Relaxed structures: In0.4375Ga0.5625As0.875P0.125/In0.6875Al0.25Ga0.0625As on In0.375Al0.625As(001)

Each layer is strained to the substrate's lattice, and an alloy is one quasirandom cell.

Bulk In0.4375Ga0.5625As0.875P0.125, strained in its (001) plane (14 As, 9 Ga, 7 In and 2 P atoms), relaxed in r2SCAN+rVV10:
32
Lattice="8.235 0 0 0 8.235 0 0 0 11.6094" pbc="T T T"
In 8.185 4.133 0.746
Ga 4.178 4.144 0.765
In 4.208 8.215 0.811
In 8.137 8.22 0.794
As 2.158 4.216 2.161
As 6.083 4.121 2.301
As 2.047 8.123 2.278
P 6.181 8.228 2.416
Ga 6.144 2.044 3.659
In 2.092 2.088 3.675
Ga 2.048 6.133 3.706
Ga 6.192 6.184 3.685
P 8.217 6.075 4.986
As 8.124 2.154 5.068
As 4.143 6.179 5.091
As 4.231 2.049 5.173
Ga 8.174 4.178 6.439
Ga 4.171 4.134 6.492
Ga 4.173 8.214 6.51
In 8.179 8.172 6.467
As 2.045 4.127 7.74
As 6.18 4.143 7.941
As 2.155 8.234 7.853
As 6.076 8.224 8.053
In 2.088 2.095 9.378
Ga 6.144 2.1 9.385
In 2.097 6.147 9.384
Ga 6.14 6.147 9.385
As 8.136 2.047 10.804
As 8.128 6.19 10.778
As 4.214 2.157 10.925
As 4.23 6.083 10.899

Bulk In0.6875Al0.25Ga0.0625As, strained in its (001) plane (4 Al, 16 As, 1 Ga and 11 In atoms), relaxed in r2SCAN+rVV10:
32
Lattice="8.235 0 0 0 8.235 0 0 0 12.1643" pbc="T T T"
In 0.026 0.014 0.788
Al 4.1 0.014 0.797
In 0.026 4.103 0.785
Ga 4.102 4.102 0.797
As 6.077 4.117 2.219
As 6.073 8.234 2.216
As 2.173 0.1 2.309
As 2.17 4.021 2.31
Al 2.132 2.058 3.801
In 6.106 2.057 3.806
In 2.133 6.178 3.798
In 6.095 6.177 3.803
As 0.099 2.061 5.173
As 8.231 6.176 5.266
As 4.017 2.058 5.407
As 4.113 6.177 5.501
In 0.014 0.025 6.813
Al 4.102 0.018 6.821
In 0.013 4.094 6.812
Al 4.102 4.099 6.819
As 2.167 0.001 8.297
As 6.067 0.011 8.273
As 2.167 4.116 8.294
As 6.067 4.106 8.272
In 2.134 2.06 9.884
In 6.1 2.06 9.882
In 2.129 6.174 9.886
In 6.097 6.174 9.884
As 0.001 2.058 11.351
As 0.005 6.176 11.375
As 4.116 2.056 11.583
As 4.1 6.177 11.605

A superlattice of the two layers (6 Al, 44 As, 15 Ga, 27 In and 4 P atoms), relaxed in r2SCAN:
96
Lattice="8.235 0 0 0 8.235 0 0 0 35.6609" pbc="T T T"
In 8.232 4.11 0.736
In 8.192 0.005 0.791
Ga 4.116 4.127 0.78
In 4.153 8.228 0.861
As 2.145 4.213 2.229
As 6.085 4.098 2.253
P 6.194 0.006 2.383
As 2.032 8.123 2.359
Ga 6.147 2.041 3.656
In 2.084 2.089 3.737
Ga 6.192 6.179 3.656
Ga 2.036 6.128 3.761
P 8.194 6.073 5.008
As 8.105 2.153 5.1
As 4.156 6.176 5.103
As 4.245 2.046 5.194
Ga 4.177 4.133 6.513
Ga 8.162 4.179 6.464
Ga 4.179 8.21 6.534
In 8.17 8.17 6.497
As 2.042 4.128 7.758
As 2.155 8.231 7.878
As 6.178 4.141 7.97
As 6.074 8.222 8.087
In 2.082 2.099 9.407
Ga 6.144 2.102 9.416
In 2.092 6.142 9.414
Ga 6.142 6.142 9.412
As 8.129 2.05 10.844
As 8.122 6.188 10.816
As 4.232 6.072 10.92
As 4.215 2.171 10.953
In 8.171 4.136 12.405
Ga 4.186 4.15 12.423
In 4.211 8.214 12.416
In 8.122 8.219 12.445
As 2.156 4.226 13.801
As 2.063 8.127 13.877
As 6.081 4.126 13.987
P 6.151 8.221 14.061
Ga 6.122 2.023 15.324
In 2.111 2.079 15.283
Ga 2.059 6.159 15.324
Ga 6.175 6.203 15.381
P 0.025 6.163 16.609
As 8.148 2.073 16.666
As 4.09 6.181 16.794
As 4.2 2.048 16.851
Ga 4.123 4.121 18.194
In 0.009 4.167 18.192
In 0.024 8.188 18.166
Al 4.112 8.227 18.212
As 6.076 4.146 19.642
As 6.086 8.2 19.624
As 2.168 0.091 19.698
As 2.172 4.026 19.69
Al 2.128 2.059 21.185
In 6.118 2.051 21.185
In 2.138 6.173 21.197
In 6.094 6.179 21.247
As 0.103 2.062 22.571
As 0.01 6.175 22.682
As 4.022 2.058 22.789
As 4.102 6.177 22.921
In 0.021 0.029 24.22
Al 4.104 0.026 24.223
In 0.02 4.09 24.223
Al 4.105 4.092 24.223
As 2.175 0.005 25.702
As 6.068 0.015 25.676
As 2.174 4.113 25.704
As 6.069 4.105 25.68
In 2.139 2.058 27.292
In 6.099 2.059 27.293
In 2.135 6.178 27.293
In 6.098 6.178 27.293
As 0.006 2.049 28.753
As 0.01 6.188 28.784
As 4.114 2.055 28.997
As 4.102 6.181 29.023
In 0.039 4.099 30.337
In 0.033 0.02 30.376
Al 4.102 0.019 30.385
Ga 4.099 4.1 30.38
As 6.075 0.017 31.803
As 6.096 4.099 31.771
As 2.18 0.107 31.909
As 2.156 4.02 31.893
In 6.12 6.16 33.338
Al 2.121 2.067 33.405
In 6.12 2.074 33.405
In 2.116 6.175 33.388
As 0.1 2.042 34.804
As 8.211 6.192 34.856
As 4.021 2.135 34.986
As 4.145 6.099 35.017
